Relaxed structures: amorphous Ge12Te88 oxide

A learned potential made each cell by melting and quenching, and DFT then relaxed it at 0 K.

A cell of the glass, with its volume free (Ge4O66Te29), relaxed in r2SCAN+rVV10:
99
Lattice="11.5114 0 0 0 11.5114 0 0 0 11.5114" pbc="T T T"
O 8.633 4.535 0.119
O 3.27 1.216 0.304
Te 10.485 4.318 0.35
O 11.01 8.023 0.437
O 8.014 9.291 0.441
Te 1.092 1.562 0.512
O 10.735 2.451 0.658
Te 3.329 4.123 0.957
O 6.75 6.915 1.06
O 7.402 2.559 1.343
Te 0.918 7.13 1.338
O 10.687 10.557 1.272
O 1.616 3.314 1.361
Te 4.548 0.781 1.907
Te 7.894 8.369 2.103
Te 9.244 0.202 2.242
O 3.268 5.538 2.166
O 1.559 8.652 2.237
O 3.267 10.829 2.176
Te 4.795 7.248 2.359
O 3.97 2.415 2.61
O 9.639 4.024 2.625
O 11.143 6.517 2.642
O 6.131 8.774 2.712
O 8.259 10.234 2.951
Te 7.991 3.352 3.173
Ge 2.75 9.605 3.377
O 8.479 1.561 3.584
O 5.74 6.195 3.632
O 10.545 11.494 3.6
O 3.75 8.15 3.711
O 5.414 0.615 3.809
Te 11.057 9.38 4
O 1.277 10.086 4.271
O 1.903 2.28 4.406
Te 0.052 2.624 4.4
Te 10.638 6.022 4.551
O 0.416 4.543 4.738
O 3.66 4.627 4.672
O 8.939 8.027 4.748
O 3.517 10.485 4.834
O 0.228 7.564 4.945
Te 3.753 2.778 5.1
O 8.756 3.62 5.187
Ge 5.32 5.412 5.199
Te 5.48 10.973 5.277
O 5.763 3.654 5.401
O 10.779 9.93 5.766
O 7.075 5.626 6.016
O 11.22 1.907 6.068
O 6.512 8.267 6.051
O 6.669 0.753 6.163
O 4.398 6.484 6.34
Te 9.686 0.004 6.434
Te 8.295 8.048 6.482
Te 2.379 11.124 6.524
Te 7.58 3.856 6.649
O 10.688 5.99 6.67
O 4.266 0.143 6.79
O 3.012 3.109 6.867
O 8.473 9.958 6.961
Te 2.161 4.951 7.123
O 2.496 9.466 7.296
Te 5.012 7.874 7.519
Te 11.391 7.665 7.669
O 10.93 11.284 7.832
O 8.965 4.361 7.947
O 1.481 6.785 7.914
O 8.563 0.957 7.965
O 0.637 4.119 7.952
Te 6.859 0.169 8.107
Ge 10.577 4.909 8.406
O 1.944 0.401 8.492
O 6.112 6.655 8.462
O 5.989 1.762 8.693
O 3.245 5.001 8.691
Te 0.303 1.349 8.847
O 3.61 7.627 8.879
O 10.576 6.598 9.079
O 0.592 8.905 9.172
Te 2.359 9.268 9.768
Te 4.35 1.504 9.919
O 10.623 3.978 9.983
Ge 3.205 6.247 10.019
O 4.74 11.171 10.001
O 6.103 8.713 10.069
O 7.53 11.263 10.198
O 1.446 2.279 10.329
O 11.238 0.43 10.434
Te 6.591 6.532 10.528
O 6.294 4.48 10.614
O 2.294 7.651 10.868
Te 7.415 2.992 11
O 4.748 6.37 10.97
Te 10.894 9.848 11.048
O 2.341 5.105 11.122
Te 6.337 10.208 11.166
O 5.596 2.055 11.259
O 1.279 10.072 11.264

A cell of the glass, with its volume free (Ge4O66Te29), relaxed in r2SCAN+rVV10:
99
Lattice="11.5276 0 0 0 11.5276 0 0 0 11.5276" pbc="T T T"
O 10.725 5.968 0.036
O 6.437 2.988 0.068
Ge 1.476 1.904 0.19
O 1.372 7.921 0.244
Te 1.54 10.035 0.442
O 11.434 2.907 0.646
O 0.884 0.4 0.949
O 8.794 3.244 0.859
Te 4.148 5.961 0.878
O 2.484 3.124 1.016
O 8.197 7.196 1.05
O 5.894 5.318 1.5
O 0.041 9.703 1.62
Te 9.963 6.838 1.722
O 4.196 7.62 1.704
O 7.148 1.206 1.872
Te 6.577 3.5 1.901
O 9.681 0.386 2.03
O 7.869 9.835 1.97
O 4.826 2.794 2.156
Te 10.407 3.227 2.185
O 9.653 5.039 2.289
O 3.322 5.218 2.43
O 2.582 9.857 2.462
Te 7.211 8.11 2.653
Ge 11.059 11.037 2.699
Te 3.054 3.244 2.824
O 2.963 1.143 2.861
Te 7.935 11.504 3.049
Te 2.421 8.123 3.146
O 0.496 3.921 3.259
O 8.712 7.342 3.477
O 5.864 11.1 3.511
O 0.469 0.577 3.749
O 0 6.511 3.779
O 10.174 10.034 3.891
O 8.669 2.295 4.322
Te 2.322 0.314 4.402
O 1.014 8.898 4.506
O 3.613 8.348 4.567
O 6.947 8.895 4.601
O 4.594 3.836 4.894
Te 0.427 5.077 4.893
Te 10.732 8.464 4.932
Te 5.648 10.195 5.139
O 4.262 0.926 5.382
Te 7.136 2.647 5.438
O 7.103 4.538 5.435
O 1.968 1.923 5.484
O 10.27 4.365 5.48
Te 5.209 5.491 5.49
O 3.202 5.965 5.77
Te 10.21 2.203 5.892
O 6.919 11.253 6.149
O 9.739 0.323 6.268
O 11.26 6.625 6.421
Te 3.641 2.223 6.593
Te 2.719 7.622 6.583
O 10.938 9.292 6.671
O 8.508 2.635 6.794
O 4.504 8.128 7.034
Te 9.466 6.088 7.105
O 5.093 5.08 7.335
Ge 10.684 10.867 7.345
O 0.835 11.436 7.408
O 5.791 1.883 7.458
O 10.922 2.321 7.77
O 3.205 0.98 7.97
O 5.162 10.618 8.048
Te 6.644 0.309 8.097
O 1.344 4.093 8.189
O 9.306 7.677 8.275
O 2.774 9.669 8.292
O 7.492 5.87 8.388
O 2.61 6.745 8.352
O 6.61 8.482 8.394
O 10.269 5.107 8.467
Te 4.716 8.908 8.883
O 9.883 10.935 8.885
Te 2.031 11.342 8.885
Te 5.928 4.799 9.094
Ge 2.492 5.137 9.086
Te 11.308 3.473 9.207
O 3.941 4.275 9.475
O 8.55 2.89 9.597
Te 7.82 7.58 9.569
O 1.043 2.004 9.987
O 5.975 0.896 10.055
O 5.577 6.359 10.07
O 8.071 9.581 10.107
Te 0.283 7.082 10.448
O 0.362 10.134 10.375
O 1.562 5.507 10.553
Te 9.799 10.185 10.685
O 4.562 10.145 10.762
O 10.158 8.334 10.949
O 3.15 0.985 11.068
Te 8.111 1.973 11.091
Te 4.851 0.299 11.509

A cell of the glass, with its volume free (Ge4O66Te29), relaxed in r2SCAN+rVV10:
99
Lattice="11.5602 0 0 0 11.5602 0 0 0 11.5602" pbc="T T T"
Te 8.998 8.115 0.13
O 11.452 4.764 0.247
O 2.79 4.751 0.346
O 7.335 2.399 0.557
O 10.768 9.1 0.617
O 0.824 11.103 0.599
Te 6.272 0.6 0.809
Ge 3.054 2.958 0.792
O 5.718 10.077 0.792
Te 6.236 3.941 0.888
O 3.014 9.714 0.918
O 3.037 1.118 1.031
Te 9.644 4.311 1.167
Te 1.322 5.574 1.189
O 8.389 8.952 1.684
O 1.466 3.293 1.889
O 9.969 6.139 1.925
Te 2.136 11.309 1.949
O 10.469 2.977 2.136
O 3.948 3.385 2.342
O 7.39 11.5 2.256
O 8.216 4.258 2.564
O 0.463 0.834 2.733
O 6.309 2.624 2.901
Te 6.996 9.773 3.113
O 4.496 0.632 3.299
Te 0.543 2.57 3.405
Te 3.977 6.481 3.405
O 2.597 7.923 3.412
Ge 9.468 6.708 3.557
Te 10.489 10.155 3.62
O 7.748 6.967 3.708
Te 4.532 2.428 3.876
Ge 7.686 3.172 3.945
O 10.365 8.211 3.865
O 0.854 9.667 3.916
O 5.504 5.196 3.956
O 8.491 10.06 4.203
O 2.278 2.021 4.344
O 9.089 1.998 4.338
O 5.117 7.637 4.383
O 10.436 5.589 4.488
O 2.867 5.564 4.65
O 6.131 10.639 4.82
Te 1.264 8.016 4.851
Te 4.248 10.786 5.113
O 6.797 1.929 5.247
O 7.611 4.46 5.186
Te 6.575 6.2 5.187
O 10.559 11.083 5.301
Te 8.301 0.935 5.747
O 4.128 0.974 5.914
O 0.739 4.77 5.905
O 1.793 11.428 5.93
O 2.748 8.445 6.008
Ge 2.389 1.634 6.227
O 3.172 3.35 6.328
Te 10.368 5.003 6.371
O 8.861 6.5 6.408
O 0.156 8.957 6.4
Te 2.481 5.065 6.654
O 0.658 2.112 6.759
O 5.14 5.323 6.864
O 8.947 2.222 7.042
O 4.491 10.193 6.973
Te 0.374 10.717 6.977
Te 5.661 3.527 7.201
O 10.973 6.42 7.595
Te 9.125 7.623 7.923
Te 3.355 8.897 7.873
O 7.244 4.196 8.113
O 7.182 7.717 8.148
O 2.675 1.454 8.153
O 1.87 10.019 8.248
O 6.603 1.682 8.372
O 1.669 4.223 8.408
O 10.562 3.728 8.475
Te 0.55 2.695 8.615
O 2.048 7.15 8.709
Te 8.22 2.479 8.838
O 4.538 3.501 8.816
O 9.153 0.547 9.052
O 8.798 6.266 9.335
Te 3.936 1.821 9.54
Te 0.583 6.394 9.537
Te 6.82 6.325 9.592
O 11.103 7.992 9.741
O 4.131 9.847 9.886
O 11.1 10.712 9.897
O 8.712 9.552 10.414
O 2.518 2.534 10.569
Te 9.36 11.348 10.747
O 7.331 0.135 10.913
O 7.156 4.751 10.948
Te 0.595 9.513 10.924
O 7.003 7.576 11.031
O 1.387 6.959 11.431
O 4.806 2.965 11.535
Te 4.442 8.982 11.498

A cell of the glass, with its volume free (Ge4O66Te29), relaxed in r2SCAN+rVV10:
99
Lattice="11.5787 0 0 0 11.5787 0 0 0 11.5787" pbc="T T T"
O 8.713 11.087 0.007
Te 4.969 3.444 0.174
Te 0.52 4.631 0.288
Ge 7.329 0.758 0.408
O 5.674 6.8 0.505
O 2.311 1.235 0.643
Ge 9.295 3.066 0.579
Te 6.427 8.527 0.579
O 1.708 8.406 0.699
O 5.826 1.861 0.781
O 10.27 8.891 0.824
Ge 6.957 5.471 0.891
O 11.001 3.204 1.035
O 8.492 4.426 1.329
O 6.529 11.01 1.325
O 11.323 11.525 1.273
O 8.513 1.705 1.352
O 4.787 9.163 1.399
Te 9.731 10.511 1.526
O 1.913 3.801 1.617
O 5.518 4.504 1.72
Te 1.843 2.115 2.411
O 3.074 6.602 2.371
Te 2.145 8.267 2.487
Te 5.022 10.871 2.543
O 7.328 6.181 2.58
O 3.755 2.15 2.701
Te 9.167 5.74 3.107
O 0.644 7.389 3.264
Te 4.812 6.43 3.451
O 6.061 0.731 3.607
O 11.105 4.978 3.81
O 5.883 9.786 3.794
Te 5.15 2.957 3.868
O 8.635 4.042 3.933
O 4.313 4.768 4.237
O 9.835 9.379 4.188
O 1.807 3.155 4.252
O 8.554 1.382 4.408
Te 1.03 5.776 4.528
O 3.644 7.427 4.748
Te 7.404 11.346 4.665
O 8.812 6.642 4.806
O 10.884 2.215 4.938
O 1.485 0.496 4.971
O 6.064 6.915 5.092
O 3.291 10.09 5.154
O 4.347 2.296 5.431
Te 9.026 2.88 5.426
O 0.653 9.524 5.53
O 6.793 3.153 5.622
Te 1.021 2.301 5.719
Te 10.386 8.901 5.83
O 0.189 6.744 5.975
Te 4.514 8.539 6.093
O 0.712 4.372 6.173
Te 7.517 6.451 6.222
O 6.706 0.238 6.287
Te 1.937 10.701 6.271
O 7.806 8.269 6.65
O 9.892 10.646 6.673
Te 5.776 2.338 7.028
O 9.619 5.288 7.11
O 2.897 8.596 7.263
O 4.972 4.143 7.393
O 4.942 7.235 7.524
Te 11.399 5.361 7.573
O 2.693 5.873 7.705
O 0.034 0.683 7.847
O 4.575 11.36 8.141
O 8.971 1.05 8.181
O 7.27 3.097 8.197
O 11.109 3.297 8.276
Te 3.403 4.186 8.468
Te 6.884 8.94 8.545
Te 10.038 11.099 8.533
Te 3.289 7.345 8.833
Te 0.81 2.085 9.009
O 7.398 7.193 9.028
O 8.411 9.901 8.964
Ge 8.071 2.059 9.32
O 1.365 7.346 9.425
O 10.069 7.511 9.506
O 4.357 2.288 9.591
O 2.383 0.133 9.727
Te 4.304 0.365 9.838
O 3.98 5.265 9.855
Te 8.903 6.052 9.9
O 0.219 9.718 10.132
O 7.012 0.983 10.228
O 9.149 2.882 10.415
O 1.246 3.686 10.428
O 5.98 9.146 10.423
O 0.036 1.063 10.507
Te 0.069 7.99 10.809
O 10.473 5.208 10.9
O 6.53 4.287 11.04
Te 1.242 11.357 11.425
O 8.177 6.62 11.56

A cell of the glass, with its volume free (Ge4O66Te29), relaxed in r2SCAN+rVV10:
99
Lattice="11.5464 0 0 0 11.5464 0 0 0 11.5464" pbc="T T T"
Te 5.322 1.577 0.292
O 10.283 8.81 0.45
Ge 11.407 7.409 0.663
O 2.329 9.942 0.722
O 0.137 2.405 0.751
O 4.443 7.242 0.814
Te 5.892 5.997 0.852
O 2.734 4.044 0.963
Te 4.795 9.298 0.96
O 11.421 11.204 1.037
O 5.313 11.472 1.112
O 8.801 4.126 1.272
O 6.705 2.342 1.399
O 11.298 5.78 1.435
O 2.277 1.296 1.567
Te 8.605 2.291 1.645
O 6.452 8.836 1.724
O 0.735 8.149 2.043
O 5.204 4.931 2.218
Te 0.59 0.85 2.359
Ge 2.039 9.337 2.445
O 9.202 7.111 2.63
O 3.866 9.249 2.598
Te 3.096 4.585 2.711
Te 10.132 5.54 2.931
O 1.212 3.871 3.111
O 8.326 9.825 3.143
O 1.421 10.824 3.226
O 4.021 2.951 3.357
O 8.119 2.946 3.647
Te 7.339 8.266 3.678
O 9.206 0.567 3.808
O 10.689 2.81 4.042
Te 3.639 1.169 4.157
O 2.065 8.372 4.164
O 11.45 6.195 4.263
O 5.745 0.695 4.497
O 1.69 1.68 4.469
O 5.965 9.351 4.531
Te 9.416 10.339 4.697
Te 0.346 8.007 4.835
Te 0.918 3.382 4.917
Te 6.379 3.977 4.902
Te 9.245 2.068 5.046
O 2.579 4.547 5.12
O 7.672 5.456 5.115
O 8.534 8.453 5.235
O 3.821 10.739 5.441
Te 5.797 10.825 5.739
O 10.813 0.763 5.852
O 3.83 1.966 5.921
O 5.123 5.067 5.886
O 8.08 11.027 5.915
O 6.96 2.932 6.324
O 9.774 4.222 6.298
O 1.153 10.634 6.263
O 0.905 7.386 6.485
Te 3.425 5.393 6.7
Te 8.795 5.734 6.723
Te 2.729 9.758 6.89
O 10.129 9.813 7.202
O 1.448 1.757 7.325
Te 0.061 0.325 7.476
O 5.537 1.07 7.679
O 3.041 3.857 7.679
Te 3.397 1.712 7.791
O 7.406 5.254 7.85
O 4.774 8.731 7.915
Te 8.423 9.749 7.888
O 3.196 11.263 7.969
O 10.54 2.163 8.232
Te 0.003 3.735 8.209
Te 6.829 2.162 8.434
O 4.797 5.922 8.405
O 2.383 6.657 8.704
O 1.578 9.258 8.705
O 10.13 4.994 8.804
O 8.333 11.457 8.799
O 5.681 3.56 8.883
Te 0.77 7.55 8.861
Te 4.475 7.586 9.327
Ge 6.31 5.25 9.359
O 9.149 8.734 9.448
O 6.378 7.118 9.837
O 0.695 3.654 9.952
O 10.691 11.335 10.063
O 6.229 1.181 10.241
O 7.769 4.667 10.38
Ge 9.069 0.17 10.471
O 1.687 0.583 10.492
Te 9.602 4.679 10.747
O 0.963 7.41 10.833
O 5.264 4.988 10.941
Te 0.799 10.548 11.017
O 9.735 6.543 11.078
O 8.773 1.755 11.156
Te 8.558 8.548 11.266
Te 1.789 2.481 11.441
O 8.226 10.453 11.407

A cell of the glass, with its volume free (Ge4O66Te29), relaxed in r2SCAN+rVV10:
99
Lattice="11.4676 0 0 0 11.4676 0 0 0 11.4676" pbc="T T T"
O 6.166 9.171 0.055
Te 3.687 1.199 0.167
O 4.593 6.85 0.256
O 10.944 6.678 0.353
O 8.708 5.257 0.718
Te 6.34 7.318 0.798
Te 8.329 0.018 0.888
Te 7.359 3.995 1.246
Te 10.254 8.357 1.2
O 5.781 1.924 1.415
O 2.934 2.4 1.448
O 1.763 7.998 1.423
O 1.559 11.216 1.473
O 10.071 0.644 1.556
Te 3.416 4.379 1.611
O 8.742 9.821 1.557
Te 10.786 2.433 1.824
O 1.546 4.578 1.81
O 6.243 5.29 2.075
O 5.523 10.822 2.309
O 3.278 6.178 2.615
O 8.692 7.182 2.581
O 5.915 8.081 2.564
Te 1.408 6.527 2.791
Te 4.403 9.387 2.899
O 9.48 3.078 2.975
Te 5.694 1.184 3.122
O 0.432 1.665 3.191
Ge 1.306 0.077 3.256
O 3.984 3.764 3.412
O 7.54 0.739 3.457
O 0.149 10.166 3.53
O 3.031 10.998 3.603
O 6.726 3.066 3.836
Te 7.77 7.234 4.143
O 1.921 7.735 4.31
O 8.18 9.038 4.539
Te 5.148 4.782 4.562
O 1.462 5.283 4.632
Te 8.261 2.347 4.726
O 4.86 9.405 4.689
Te 10.768 9.304 4.972
O 1.462 0.473 5.142
O 9.315 6.544 5.164
O 9.685 10.924 5.298
O 3.963 6.037 5.367
O 8.112 4.145 5.621
O 4.222 0.863 5.71
O 10.767 4.01 5.75
Te 1.13 3.661 5.753
Ge 2.185 6.609 5.756
Te 3.003 10.902 5.793
O 4.718 3.546 5.934
O 6.953 1.609 6.109
Te 8.014 10.393 6.175
Ge 5.296 1.998 6.543
O 0.379 9.845 6.459
Te 9.224 5.304 6.643
O 0.565 7.027 6.593
Te 4.939 8.044 6.731
O 3.047 7.822 6.864
O 2.064 4.84 6.993
O 7.424 6.088 7.111
O 8.922 8.993 7.056
Te 0.294 0.211 7.259
O 4.841 9.773 7.433
O 2.152 0.093 7.567
O 0.743 2.84 7.743
O 8.71 11.38 7.826
O 4.957 1.885 8.216
O 5.183 7.099 8.435
Te 0.662 7.499 8.477
O 5.732 4.335 8.631
Ge 6.521 5.933 8.625
O 8.835 3.769 8.75
O 10.313 7.583 8.822
O 0.374 5.594 8.883
O 7.12 9.527 8.927
O 11.271 10.85 8.878
Te 1.461 4.044 9.033
Te 9.079 9.904 9.063
Te 9.846 2.461 9.585
Te 6.044 2.747 9.668
Te 5.47 9.848 9.823
O 7.431 6.504 9.974
O 11.44 3.455 10.193
O 5.675 0.143 10.304
O 2.193 6.969 10.291
O 8.817 11.323 10.521
O 2.112 1.198 10.585
O 4.329 2.674 10.561
Te 9.445 6.162 10.623
O 2.047 9.947 10.565
O 6.387 4.152 11.106
Te 0.731 11.147 11.15
O 9.112 2.557 11.305
O 8.897 7.917 11.329
Te 2.953 8.216 11.393
O 11.042 9.502 11.364
